Relaxed structures: Fm-3m TiN(100) on P21/c ZrO2(110)

9 cells of TiN(100) on 2 of ZrO2(110), with [011] along [1-11]; the film is strained by +0.9% and −4.8% in the plane and +0.8% along its normal. The learned potential PET-MAD placed the film on the substrate, for up to three pairs of terminations. DFT then relaxed up to 6 Å on each side of the interface, with the rest of the substrate held and the rest of the film rigid, and the same atoms of each slab alone.

The interface (54 N, 80 O, 54 Ti and 40 Zr atoms), relaxed in r2SCAN+rVV10:
228
Lattice="4.4875 7.2795 0 -6.1488 7.2795 0 0 0 43.2" pbc="T T F"
O -2.538 4.173 6.865
O 0.261 4.269 6.92
O -3.368 11.453 6.865
O -0.569 11.549 6.92
O -2.236 7.166 6.995
O 3.083 7.166 6.995
Zr 1.434 2.585 7.239
O -4.844 7.774 7.201
O 0.474 7.774 7.201
Zr 0.604 9.865 7.239
Zr -3.781 5.926 7.365
Zr 1.537 5.926 7.365
O -0.243 2.266 8.36
O -1.073 9.546 8.36
Zr -1.214 4.085 8.492
Zr -2.045 11.365 8.492
Zr -1.21 7.501 8.646
Zr 4.108 7.501 8.646
O -3.714 9.987 8.889
O 1.604 9.987 8.889
O 0.057 5.817 8.956
O -0.774 13.097 8.956
O -2.624 5.721 9.072
O 2.694 5.721 9.072
O -2.41 7.93 10.419
O 2.908 7.93 10.419
O -5.063 8.019 10.501
O 0.255 8.019 10.501
O -1.221 3.644 10.59
O -2.052 10.924 10.59
Zr -3.875 6.253 10.731
Zr 1.443 6.253 10.731
Zr -3.778 9.68 10.935
Zr 1.54 9.68 10.935
O 1.437 4.216 11.174
O 0.607 11.495 11.174
O -0.305 5.966 11.903
O -1.136 13.246 11.903
Zr -0.359 0.512 12.212
Zr -1.19 7.791 12.212
Zr -0.304 3.964 12.405
Zr -1.135 11.244 12.405
O -2.964 6.591 12.511
O 2.354 6.591 12.511
O 0.927 2.185 12.619
O 0.097 9.465 12.619
O -1.732 2.24 12.672
O -2.562 9.519 12.672
O -1.591 4.419 14.066
O 1.068 4.474 14.119
O -2.422 11.699 14.066
O 0.237 11.753 14.119
O -1.189 7.347 14.227
O 4.129 7.347 14.227
Zr -3.849 9.974 14.333
Zr 1.469 9.974 14.333
Zr -2.963 6.147 14.526
Zr 2.355 6.147 14.526
O -3.848 7.972 14.835
O 1.47 7.972 14.835
O 0.525 2.43 15.541
O -0.305 9.709 15.541
Zr -0.359 4.255 15.85
Zr -1.19 11.535 15.85
Zr -5.623 7.707 16.043
Zr -0.304 7.707 16.043
O -2.134 3.055 16.149
O -2.964 10.335 16.149
O -4.391 5.928 16.258
O 0.927 5.928 16.258
O -1.732 5.983 16.311
O 3.587 5.983 16.311
O -1.591 8.162 17.704
O 3.727 8.162 17.704
O -4.25 8.217 17.757
O 1.068 8.217 17.757
O -0.358 3.811 17.865
O -1.189 11.09 17.865
Zr -3.018 6.438 17.972
Zr 2.3 6.438 17.972
Zr -2.133 2.611 18.164
Zr -2.964 9.89 18.164
O -3.017 4.436 18.473
O 2.301 4.436 18.473
O 0.503 6.16 19.106
O -4.805 6.171 19.199
Zr -5.687 7.983 19.487
Zr -0.347 7.998 19.46
Zr 0.534 4.205 19.665
Zr -0.265 11.427 19.699
O -2.13 6.759 19.761
O 3.095 6.857 19.85
O 0.964 9.618 19.913
O -4.385 9.686 19.908
O -0.887 2.506 19.989
O -1.706 9.74 19.955
O -3.334 4.485 21.333
O 1.905 4.655 21.343
O -1.583 11.94 21.317
O -0.666 4.67 21.416
O -0.307 7.466 21.409
O -5.776 7.598 21.469
Zr -3.019 10.21 21.57
Zr -2.049 2.958 21.652
Zr -2.097 6.309 21.772
Zr 3.094 6.436 21.903
O -3.061 8.159 21.851
O 2.233 8.301 22.304
O 1.49 2.462 22.919
Zr 0.684 4.26 23.14
Zr -4.615 7.732 23.156
Zr -0.68 11.84 23.233
O -3.626 5.911 23.259
Zr 0.325 7.955 23.288
O 0.022 9.969 23.363
O -1.133 3.439 23.516
O 1.341 6.144 23.471
O -2.71 11.306 23.454
O -1.477 7.151 23.616
O -1.723 13.782 23.588
N 1.223 3.942 25.423
N -3.879 7.227 25.517
N 0.284 7.958 25.532
Ti -2.851 11.54 25.524
N -0.795 11.981 25.478
N -0.222 1.477 25.593
Ti -0.841 3.494 25.635
Ti -1.804 7.549 25.563
N -2.318 9.557 25.63
Ti -3.252 5.17 25.714
N -1.262 5.517 25.685
Ti 0.805 5.952 25.713
N 2.773 6.333 25.747
Ti -0.268 9.966 25.678
N 1.708 10.39 25.692
Ti -1.439 14.014 25.708
Ti 2.31 8.368 25.826
Ti -4.363 9.235 25.768
N -0.747 3.512 27.739
Ti 1.271 3.926 27.714
N -3.301 5.133 27.736
Ti -3.812 7.151 27.715
N -1.808 7.552 27.71
Ti 0.2 7.953 27.716
N -4.344 9.168 27.746
N -0.3 9.977 27.741
N -2.852 11.58 27.706
Ti -0.847 11.991 27.691
Ti -0.21 1.492 27.795
Ti -1.263 5.528 27.779
N 0.75 5.937 27.755
Ti 2.78 6.296 27.816
N 2.241 8.356 27.778
Ti -2.316 9.572 27.776
Ti 1.716 10.408 27.792
N -1.355 14.022 27.759
Ti -3.295 5.127 29.835
Ti 0.747 5.929 29.848
Ti -4.35 9.169 29.833
Ti -0.305 9.976 29.846
Ti -1.354 14.013 29.849
N -0.22 1.481 29.91
Ti -0.751 3.503 29.862
N 1.277 3.909 29.885
N -1.274 5.527 29.899
N 2.772 6.33 29.914
N -3.819 7.144 29.886
Ti -1.801 7.551 29.851
N 0.221 7.953 29.894
Ti 2.248 8.359 29.854
N -2.324 9.568 29.891
N 1.716 10.383 29.91
Ti -2.847 11.582 29.854
N -0.83 11.995 29.882
Ti -0.221 1.482 32.017
N -0.747 3.502 31.987
Ti 1.275 3.909 32.017
N -3.295 5.12 31.987
Ti -1.274 5.526 32.017
N 0.749 5.929 31.987
Ti 2.771 6.335 32.017
Ti -3.822 7.144 32.017
N -1.799 7.547 31.987
Ti 0.222 7.953 32.017
N 2.245 8.355 31.987
N -4.347 9.164 31.987
Ti -2.326 9.57 32.017
N -0.303 9.973 31.987
Ti 1.718 10.379 32.017
N -2.851 11.591 31.987
Ti -0.83 11.997 32.017
N -1.355 14.017 31.987
N -0.221 1.48 34.129
Ti -0.749 3.502 34.108
N 1.274 3.906 34.129
Ti -3.298 5.12 34.108
N -1.274 5.524 34.129
Ti 0.747 5.929 34.108
N 2.77 6.332 34.129
N -3.822 7.141 34.129
Ti -1.802 7.546 34.108
N 0.222 7.95 34.129
Ti 2.242 8.355 34.108
Ti -4.35 9.164 34.108
N -2.326 9.568 34.129
Ti -0.306 9.973 34.108
N 1.718 10.377 34.129
Ti -2.854 11.591 34.108
N -0.83 11.994 34.129
Ti -1.358 14.017 34.108
Ti -0.221 1.48 36.128
Ti 1.274 3.907 36.128
Ti -1.274 5.524 36.128
Ti 2.77 6.333 36.128
Ti -3.822 7.142 36.128
Ti 0.222 7.951 36.128
Ti -2.326 9.568 36.128
Ti 1.718 10.377 36.128
Ti -0.83 11.995 36.128
N -0.747 3.503 36.331
N -3.295 5.121 36.331
N 0.749 5.93 36.331
N -1.8 7.547 36.331
N 2.244 8.356 36.331
N -4.348 9.165 36.331
N -0.304 9.974 36.331
N -2.852 11.591 36.331
N -1.356 14.018 36.331

The strained slab of Fm-3m TiN(100) alone (54 N and 54 Ti atoms), relaxed in r2SCAN+rVV10:
108
Lattice="4.4875 7.2795 0 -6.1488 7.2795 0 0 0 24" pbc="T T F"
N -0.189 1.469 6.625
N 1.307 3.896 6.625
N -1.242 5.513 6.625
N 2.803 6.322 6.625
N -3.79 7.131 6.625
N 0.254 7.94 6.625
N -2.294 9.557 6.625
N 1.75 10.366 6.625
N -0.798 11.984 6.625
Ti -0.715 3.491 6.814
Ti -3.263 5.109 6.814
Ti 0.78 5.918 6.814
Ti -1.768 7.535 6.814
Ti 2.276 8.344 6.814
Ti -4.316 9.153 6.814
Ti -0.272 9.962 6.814
Ti -2.82 11.58 6.814
Ti -1.324 14.006 6.814
N -0.715 3.491 8.799
N -3.263 5.109 8.8
N 0.781 5.918 8.799
N -1.767 7.535 8.799
N 2.277 8.344 8.8
N -4.316 9.153 8.799
N -0.272 9.962 8.799
N -2.82 11.579 8.799
N -1.324 14.006 8.799
Ti -0.189 1.469 8.852
Ti 1.307 3.896 8.852
Ti -1.241 5.513 8.852
Ti 2.803 6.322 8.852
Ti -3.789 7.131 8.852
Ti 0.255 7.94 8.852
Ti -2.294 9.557 8.852
Ti 1.75 10.366 8.852
Ti -0.798 11.984 8.852
Ti -0.714 3.491 10.9
Ti -3.263 5.109 10.9
Ti 0.781 5.918 10.9
Ti -1.767 7.535 10.9
Ti 2.277 8.344 10.9
Ti -4.315 9.153 10.9
Ti -0.271 9.962 10.9
Ti -2.819 11.58 10.9
Ti -1.323 14.006 10.9
N -0.188 1.469 10.972
N 1.307 3.896 10.972
N -1.241 5.513 10.972
N 2.803 6.322 10.972
N -3.789 7.131 10.972
N 0.255 7.94 10.972
N -2.293 9.557 10.972
N 1.751 10.366 10.972
N -0.797 11.984 10.972
Ti -0.189 1.47 13.081
N -0.714 3.49 13.05
Ti 1.307 3.897 13.081
N -3.262 5.108 13.05
Ti -1.241 5.514 13.081
N 0.782 5.917 13.05
Ti 2.803 6.323 13.081
Ti -3.789 7.132 13.081
N -1.767 7.535 13.05
Ti 0.255 7.941 13.081
N 2.278 8.343 13.05
N -4.315 9.152 13.05
Ti -2.294 9.559 13.081
N -0.271 9.961 13.05
Ti 1.751 10.367 13.081
N -2.819 11.579 13.05
Ti -0.798 11.985 13.081
N -1.323 14.005 13.05
N -0.189 1.468 15.193
Ti -0.717 3.49 15.172
N 1.307 3.894 15.193
Ti -3.265 5.108 15.172
N -1.241 5.512 15.193
Ti 0.779 5.917 15.172
N 2.803 6.321 15.193
N -3.79 7.129 15.193
Ti -1.769 7.534 15.172
N 0.254 7.938 15.193
Ti 2.275 8.343 15.172
Ti -4.317 9.152 15.172
N -2.294 9.556 15.193
Ti -0.273 9.961 15.172
N 1.75 10.365 15.193
Ti -2.822 11.579 15.172
N -0.798 11.982 15.193
Ti -1.326 14.005 15.172
Ti -0.189 1.468 17.192
Ti 1.307 3.895 17.192
Ti -1.241 5.512 17.192
Ti 2.803 6.321 17.192
Ti -3.79 7.13 17.192
Ti 0.254 7.939 17.192
Ti -2.294 9.556 17.192
Ti 1.75 10.365 17.192
Ti -0.798 11.983 17.192
N -0.715 3.491 17.395
N -3.263 5.109 17.395
N 0.781 5.918 17.395
N -1.767 7.535 17.395
N 2.277 8.344 17.395
N -4.316 9.153 17.395
N -0.271 9.962 17.395
N -2.82 11.579 17.395
N -1.324 14.006 17.395
